Relaxed structures: CaSb2F12

One point defect at a time was put into CaSb2F12: F vacancy (site 1 of 6); Ca interstitial; O interstitial. The perfect cell has 45 atoms. Its lattice was held, and the atoms relaxed.

CaSb2F12 (C2), relaxed in rVV10:
{"group": "C2", "cell": {"a": 5.175, "b": 8.9, "c": 9.748, "beta": 100.84}, "sites": [["Ca", "2b", 0, 0.9947, 0.5], ["F", "4c", 0.0969, 0.5122, 0.3591], ["F", "4c", 0.0995, 0.8078, 0.3591], ["F", "4c", 0.1566, 0.1616, 0.3588], ["F", "4c", 0.1886, 0.6589, 0.1277], ["F", "4c", 0.2093, 0.0013, 0.1263], ["F", "4c", 0.2137, 0.3207, 0.126], ["Sb", "4c", 0.0968, 0.6604, 0.7757]]}

A neutral F vacancy (site 1 of 6) in CaSb2F12 (C2), 45-atom cell, spin-polarized, relaxed in rVV10:
44
Lattice="-7.7008 4.4576 -0.2133 0.0372 8.9481 -0.0394 3.7131 -2.9243 -9.4705" pbc="T T T"
Ca -1.478 5.92 -9.622
F -3.342 3.18 -8.452
F -3.331 5.903 -8.402
F -0.595 1.298 -8.324
F -0.355 4.419 -8.307
F -0.602 7.603 -8.338
F -2.865 8.948 -8.345
F 1.897 3.104 -8.199
F 1.891 5.768 -8.226
Sb -1.345 8.941 -7.067
Sb -4.091 4.525 -6.972
Sb 1.107 4.457 -6.945
F 0.3 -0.008 -6.152
F -4.973 8.94 -6.196
F -2.178 1.423 -6.092
F -2.385 4.504 -6.142
F 0.241 5.876 -6.052
F -2.162 7.54 -6.092
F -4.824 2.98 -6.017
F 0.262 3.035 -6.025
F -4.832 5.994 -5.932
F -4.121 7.637 -3.826
F -4.192 10.44 -3.75
F -4.207 4.356 -3.653
F -1.558 8.908 -3.674
F 0.863 1.501 -3.611
F -1.598 2.954 -3.624
F 0.845 4.365 -3.572
F -1.771 6.05 -3.617
F 1.035 7.425 -3.573
Sb -5.073 2.905 -2.794
Sb -2.55 7.561 -2.792
Sb 0.031 2.909 -2.672
F -6.157 7.381 -1.603
F -5.833 10.551 -1.556
F -3.576 2.935 -1.464
F -5.84 4.24 -1.519
F -3.5 6.298 -1.549
F -3.306 8.883 -1.52
F -0.746 1.591 -1.397
F -0.752 4.215 -1.363
F -1.119 7.424 -1.402
Ca -2.679 4.671 -0.323
Ca -7.656 13.336 -0.253

A neutral O interstitial in CaSb2F12 (C2), 45-atom cell, relaxed in rVV10:
46
Lattice="-7.7008 4.4576 -0.2133 0.0372 8.9481 -0.0394 3.7131 -2.9243 -9.4705" pbc="T T T"
F -3.284 3.205 -8.377
F -3.287 5.848 -8.374
F -2.969 8.984 -8.371
F -0.716 1.284 -8.272
F 1.907 3.264 -8.267
F -0.405 4.524 -8.301
F 2.144 0.069 -8.193
F 1.842 5.895 -8.247
F -0.791 7.536 -8.075
Sb -4.062 4.524 -7.1
Sb 1.087 4.552 -6.979
Sb -1.535 9.011 -6.981
F -4.921 3.091 -6.203
F -4.913 5.938 -6.182
F -4.989 9.018 -6.237
F -2.404 1.548 -6.126
F 0.282 3.081 -6.097
F -2.442 4.529 -6.132
F 0.226 5.921 -6.01
F -2.458 7.668 -6.014
F 0.03 0.089 -5.943
F -4.401 10.447 -3.927
F -1.459 2.981 -3.765
F -4.279 4.373 -3.828
F -4.128 7.415 -3.771
F -1.652 6.008 -3.712
F 0.913 7.512 -3.656
F -1.676 8.879 -3.656
F 0.966 1.552 -3.59
F 0.961 4.4 -3.592
Sb -5.174 2.953 -2.928
Sb -2.514 7.413 -2.793
Sb 0.096 2.971 -2.697
O -3.391 3.077 -1.848
F -5.885 4.257 -1.583
F -6.143 7.44 -1.555
F -5.848 10.608 -1.622
F -0.717 1.649 -1.45
F -3.305 6.089 -1.535
F -1.032 7.425 -1.452
F -3.323 8.707 -1.525
F -0.718 4.287 -1.439
F -3.463 2.245 -0.615
Ca -5.142 8.971 -0.199
Ca -2.567 4.504 -0.094
Ca 0 8.938 -0.088

A neutral O interstitial in CaSb2F12 (C2), 45-atom cell, relaxed in r2SCAN+D3(BJ):
46
Lattice="-7.6647 4.4367 -0.2123 0.0331 8.8997 -0.0315 3.6898 -2.9181 -9.3672" pbc="T T T"
F -3.297 3.182 -8.271
F -3.271 5.771 -8.278
F -2.955 8.95 -8.263
F -0.715 1.228 -8.186
F 1.861 3.254 -8.161
F -0.393 4.508 -8.196
F 2.155 0.057 -8.097
F 1.819 5.832 -8.145
F -0.835 7.504 -7.99
Sb -4.046 4.487 -7.029
Sb 1.069 4.523 -6.905
Sb -1.542 8.952 -6.912
F -5.002 8.969 -6.178
F -2.373 1.521 -6.084
F -4.894 3.092 -6.138
F -2.459 4.49 -6.076
F -4.878 5.884 -6.142
F 0.276 3.084 -6.037
F 0.227 5.873 -5.962
F -2.456 7.646 -5.955
F -0.003 0.065 -5.902
F -4.294 4.345 -3.767
F -4.369 10.423 -3.839
F -1.431 2.955 -3.702
F -1.649 5.996 -3.653
F -4.087 7.362 -3.7
F 0.928 7.439 -3.599
F -1.688 8.81 -3.598
F 0.955 1.568 -3.532
F 0.939 4.364 -3.534
Sb -5.154 2.945 -2.885
Sb 0.096 2.958 -2.659
Sb -2.499 7.368 -2.748
O -3.427 3.114 -1.801
F -5.89 4.217 -1.591
F -5.79 10.572 -1.597
F -3.253 6.062 -1.515
F -6.136 7.421 -1.546
F -3.305 8.627 -1.504
F -0.69 1.657 -1.437
F -0.716 4.239 -1.43
F -1.045 7.399 -1.441
F -3.42 2.226 -0.655
Ca -5.113 8.922 -0.197
Ca -2.544 4.473 -0.081
Ca -0.014 8.893 -0.078
